Relaxed structures from a DFT study of HF adsorbed on Si-terminated NbSi2(10-12)

They can include metastable forms and reference structures, such as a clean host or a free molecule. Learned potentials proposed many of the starting structures, and made any amorphous part.

A slab (FHNb27Si60), relaxed in rev-vdW-DF2 with the first 45 atoms held:
89
Lattice="14.3393 0 0 -4.658 10.7008 0 0 0 22.5" pbc="T T F"
Si 10.837 1.617 6
Si 6.56 2.243 6.037
Si -0.275 5.184 6
Si 9.787 5.81 6.037
Si 2.952 8.751 6
Si -1.325 9.377 6.037
Si 13.782 0.504 6.487
Si 2.67 4.071 6.487
Si 5.897 7.638 6.487
Nb 8.364 0.541 6.881
Si 4.105 1.081 6.863
Nb 11.592 4.108 6.881
Si 7.332 4.648 6.863
Nb 0.479 7.674 6.881
Si 10.559 8.215 6.863
Nb 0.284 2.986 7.313
Nb 3.511 6.553 7.313
Nb 6.738 10.12 7.313
Nb 1.702 0.082 7.744
Nb 4.929 3.648 7.744
Nb 8.156 7.215 7.744
Si 9.119 3.031 7.763
Si -1.993 6.598 7.763
Si 1.234 10.165 7.763
Si 12.238 1.901 8.138
Si 1.126 5.468 8.138
Si 4.353 9.035 8.138
Si 6.803 2.023 8.588
Si 2.526 2.649 8.626
Si 10.03 5.59 8.588
Si 5.753 6.216 8.626
Si -1.082 9.157 8.588
Si 8.981 9.783 8.626
Si 9.748 0.911 9.076
Si -1.364 4.478 9.076
Si 1.863 8.045 9.076
Nb 4.331 0.947 9.47
Si 0.071 1.487 9.451
Nb 7.558 4.514 9.47
Si 3.298 5.054 9.451
Nb 10.785 8.081 9.47
Si 6.525 8.621 9.451
Nb 10.589 3.393 9.901
Nb -0.523 6.96 9.901
Nb 2.704 10.526 9.901
Nb 12.006 0.494 10.312
Si 5.084 3.424 10.324
Nb 0.894 4.061 10.308
Si 8.312 6.991 10.323
Nb 4.121 7.627 10.309
Si -2.8 10.558 10.324
Si 8.219 2.305 10.712
Si 11.448 5.873 10.712
Si 0.335 9.438 10.713
Si 12.839 3.077 11.183
Si 1.723 6.637 11.184
Si 4.95 10.202 11.182
Si 2.725 2.43 11.256
Si 5.952 5.997 11.256
Si 9.181 9.563 11.253
Si 5.709 1.325 11.71
Si 8.934 4.892 11.711
Si -2.177 8.459 11.708
Nb 0.309 1.384 12.035
Nb 3.536 4.95 12.035
Nb 6.764 8.516 12.036
Si 10.459 1.901 12.213
Si -0.648 5.467 12.214
Si 2.575 9.035 12.215
Nb 3.357 0.204 12.41
Nb 6.584 3.771 12.41
Nb 9.812 7.338 12.409
Si 12.266 0.21 12.948
Nb 7.967 0.886 12.867
Si 1.161 3.784 12.945
Nb 11.193 4.454 12.866
Si 4.378 7.358 12.946
Nb 0.081 8.021 12.866
Si 4.203 2.637 13.208
Si 7.429 6.203 13.207
Si -3.682 9.771 13.206
Si 12.772 2.558 13.56
Si 8.918 3.297 13.606
Si 1.688 6.158 13.58
Si -2.192 6.864 13.606
Si 4.92 9.728 13.577
Si 1.034 10.431 13.605
H -1.3 4.27 15.386
F -0.9 4.797 16.067

A slab (FHNb27Si60), relaxed in rev-vdW-DF2 with the first 45 atoms held:
89
Lattice="14.3393 0 0 -4.658 10.7008 0 0 0 22.5" pbc="T T F"
Si 10.837 1.617 6
Si 6.56 2.243 6.037
Si -0.275 5.184 6
Si 9.787 5.81 6.037
Si 2.952 8.751 6
Si -1.325 9.377 6.037
Si 13.782 0.504 6.487
Si 2.67 4.071 6.487
Si 5.897 7.638 6.487
Nb 8.364 0.541 6.881
Si 4.105 1.081 6.863
Nb 11.592 4.108 6.881
Si 7.332 4.648 6.863
Nb 0.479 7.674 6.881
Si 10.559 8.215 6.863
Nb 0.284 2.986 7.313
Nb 3.511 6.553 7.313
Nb 6.738 10.12 7.313
Nb 1.702 0.082 7.744
Nb 4.929 3.648 7.744
Nb 8.156 7.215 7.744
Si 9.119 3.031 7.763
Si -1.993 6.598 7.763
Si 1.234 10.165 7.763
Si 12.238 1.901 8.138
Si 1.126 5.468 8.138
Si 4.353 9.035 8.138
Si 6.803 2.023 8.588
Si 2.526 2.649 8.626
Si 10.03 5.59 8.588
Si 5.753 6.216 8.626
Si -1.082 9.157 8.588
Si 8.981 9.783 8.626
Si 9.748 0.911 9.076
Si -1.364 4.478 9.076
Si 1.863 8.045 9.076
Nb 4.331 0.947 9.47
Si 0.071 1.487 9.451
Nb 7.558 4.514 9.47
Si 3.298 5.054 9.451
Nb 10.785 8.081 9.47
Si 6.525 8.621 9.451
Nb 10.589 3.393 9.901
Nb -0.523 6.96 9.901
Nb 2.704 10.526 9.901
Nb 12.006 0.494 10.31
Si 5.085 3.424 10.322
Nb 0.894 4.061 10.31
Si 8.312 6.991 10.324
Nb 4.121 7.627 10.307
Si -2.8 10.558 10.324
Si 8.222 2.304 10.712
Si 11.449 5.871 10.713
Si 0.336 9.437 10.712
Si 12.835 3.07 11.182
Si 1.722 6.634 11.181
Si 4.95 10.202 11.182
Si 2.725 2.432 11.257
Si 5.953 5.998 11.253
Si 9.178 9.564 11.257
Si 5.71 1.324 11.708
Si 8.936 4.892 11.71
Si -2.176 8.459 11.71
Nb 0.31 1.384 12.036
Nb 3.539 4.952 12.033
Nb 6.762 8.516 12.037
Si 10.462 1.901 12.216
Si -0.65 5.469 12.217
Si 2.576 9.037 12.215
Nb 3.357 0.204 12.412
Nb 6.584 3.771 12.407
Nb 9.812 7.338 12.411
Si 12.266 0.228 12.946
Nb 7.966 0.887 12.867
Si 1.155 3.803 12.947
Nb 11.193 4.454 12.866
Si 4.375 7.367 12.94
Nb 0.083 8.021 12.867
Si 4.209 2.633 13.203
Si 7.428 6.202 13.207
Si -3.682 9.772 13.207
Si 12.814 2.603 13.578
Si 8.918 3.296 13.606
Si 1.723 6.186 13.581
Si -2.192 6.864 13.606
Si 4.93 9.74 13.58
Si 1.034 10.432 13.607
H 4.789 4.789 14.957
F 4.595 5.204 15.784

A slab (FHNb27Si60), relaxed in rev-vdW-DF2 with the first 45 atoms held:
89
Lattice="14.3393 0 0 -4.658 10.7008 0 0 0 22.5" pbc="T T F"
Si 10.837 1.617 6
Si 6.56 2.243 6.037
Si -0.275 5.184 6
Si 9.787 5.81 6.037
Si 2.952 8.751 6
Si -1.325 9.377 6.037
Si 13.782 0.504 6.487
Si 2.67 4.071 6.487
Si 5.897 7.638 6.487
Nb 8.364 0.541 6.881
Si 4.105 1.081 6.863
Nb 11.592 4.108 6.881
Si 7.332 4.648 6.863
Nb 0.479 7.674 6.881
Si 10.559 8.215 6.863
Nb 0.284 2.986 7.313
Nb 3.511 6.553 7.313
Nb 6.738 10.12 7.313
Nb 1.702 0.082 7.744
Nb 4.929 3.648 7.744
Nb 8.156 7.215 7.744
Si 9.119 3.031 7.763
Si -1.993 6.598 7.763
Si 1.234 10.165 7.763
Si 12.238 1.901 8.138
Si 1.126 5.468 8.138
Si 4.353 9.035 8.138
Si 6.803 2.023 8.588
Si 2.526 2.649 8.626
Si 10.03 5.59 8.588
Si 5.753 6.216 8.626
Si -1.082 9.157 8.588
Si 8.981 9.783 8.626
Si 9.748 0.911 9.076
Si -1.364 4.478 9.076
Si 1.863 8.045 9.076
Nb 4.331 0.947 9.47
Si 0.071 1.487 9.451
Nb 7.558 4.514 9.47
Si 3.298 5.054 9.451
Nb 10.785 8.081 9.47
Si 6.525 8.621 9.451
Nb 10.589 3.393 9.901
Nb -0.523 6.96 9.901
Nb 2.704 10.526 9.901
Nb 12.006 0.494 10.31
Si 5.085 3.424 10.324
Nb 0.893 4.06 10.307
Si 8.312 6.991 10.324
Nb 4.121 7.628 10.31
Si -2.8 10.558 10.322
Si 8.222 2.304 10.713
Si 11.448 5.87 10.712
Si 0.337 9.438 10.712
Si 12.834 3.068 11.181
Si 1.723 6.635 11.182
Si 4.95 10.204 11.182
Si 2.726 2.431 11.254
Si 5.951 5.997 11.257
Si 9.18 9.566 11.257
Si 5.708 1.325 11.71
Si 8.936 4.892 11.71
Si -2.175 8.458 11.708
Nb 0.311 1.385 12.033
Nb 3.535 4.949 12.038
Nb 6.764 8.518 12.036
Si 10.463 1.902 12.217
Si -0.651 5.47 12.215
Si 2.577 9.035 12.216
Nb 3.357 0.204 12.408
Nb 6.585 3.771 12.41
Nb 9.812 7.338 12.411
Si 12.267 0.235 12.947
Nb 7.966 0.887 12.866
Si 1.147 3.801 12.94
Nb 11.195 4.454 12.867
Si 4.382 7.362 12.946
Nb 0.081 8.021 12.867
Si 4.201 2.635 13.207
Si 7.429 6.205 13.207
Si -3.676 9.767 13.203
Si 12.833 2.617 13.581
Si 8.92 3.297 13.606
Si 1.704 6.174 13.58
Si -2.194 6.865 13.607
Si 4.929 9.738 13.578
Si 1.034 10.43 13.606
H 1.549 1.198 14.959
F 1.355 1.619 15.783

A slab (FHNb27Si60), relaxed in rev-vdW-DF2 with the first 45 atoms held:
89
Lattice="14.3393 0 0 -4.658 10.7008 0 0 0 22.5" pbc="T T F"
Si 10.837 1.617 6
Si 6.56 2.243 6.037
Si -0.275 5.184 6
Si 9.787 5.81 6.037
Si 2.952 8.751 6
Si -1.325 9.377 6.037
Si 13.782 0.504 6.487
Si 2.67 4.071 6.487
Si 5.897 7.638 6.487
Nb 8.364 0.541 6.881
Si 4.105 1.081 6.863
Nb 11.592 4.108 6.881
Si 7.332 4.648 6.863
Nb 0.479 7.674 6.881
Si 10.559 8.215 6.863
Nb 0.284 2.986 7.313
Nb 3.511 6.553 7.313
Nb 6.738 10.12 7.313
Nb 1.702 0.082 7.744
Nb 4.929 3.648 7.744
Nb 8.156 7.215 7.744
Si 9.119 3.031 7.763
Si -1.993 6.598 7.763
Si 1.234 10.165 7.763
Si 12.238 1.901 8.138
Si 1.126 5.468 8.138
Si 4.353 9.035 8.138
Si 6.803 2.023 8.588
Si 2.526 2.649 8.626
Si 10.03 5.59 8.588
Si 5.753 6.216 8.626
Si -1.082 9.157 8.588
Si 8.981 9.783 8.626
Si 9.748 0.911 9.076
Si -1.364 4.478 9.076
Si 1.863 8.045 9.076
Nb 4.331 0.947 9.47
Si 0.071 1.487 9.451
Nb 7.558 4.514 9.47
Si 3.298 5.054 9.451
Nb 10.785 8.081 9.47
Si 6.525 8.621 9.451
Nb 10.589 3.393 9.901
Nb -0.523 6.96 9.901
Nb 2.704 10.526 9.901
Nb 12.007 0.494 10.311
Si 5.082 3.42 10.32
Nb 0.893 4.06 10.309
Si 8.324 6.994 10.337
Nb 4.117 7.627 10.305
Si -2.801 10.555 10.325
Si 8.222 2.304 10.71
Si 11.44 5.874 10.717
Si 0.338 9.436 10.708
Si 12.831 3.073 11.183
Si 5.942 5.986 11.222
Si 1.723 6.636 11.179
Si 4.949 10.206 11.184
Si 2.724 2.429 11.255
Si 9.164 9.556 11.266
Si 5.714 1.32 11.705
Si 8.926 4.903 11.734
Si -2.167 8.438 11.703
Nb 0.307 1.392 12.03
Nb 3.535 4.947 12.032
Nb 6.75 8.51 12.038
Si 10.458 1.902 12.212
Si -0.647 5.461 12.211
Si 2.578 9.033 12.21
Nb 3.371 0.203 12.403
Nb 6.581 3.76 12.402
Nb 9.81 7.345 12.455
Si 12.247 0.22 12.949
Nb 7.967 0.884 12.866
Si 1.155 3.793 12.947
Nb 11.192 4.45 12.865
Si 4.376 7.354 12.939
Nb 0.086 8.019 12.865
Si 4.21 2.636 13.2
Si 7.333 6.185 13.191
Si -3.622 9.819 13.151
Si 12.794 2.579 13.577
Si 8.923 3.287 13.607
Si 1.701 6.164 13.573
Si -2.168 6.849 13.605
Si 4.906 9.719 13.579
Si 1.042 10.428 13.605
H 8.287 7.569 14.836
F 9.207 7.746 15.051
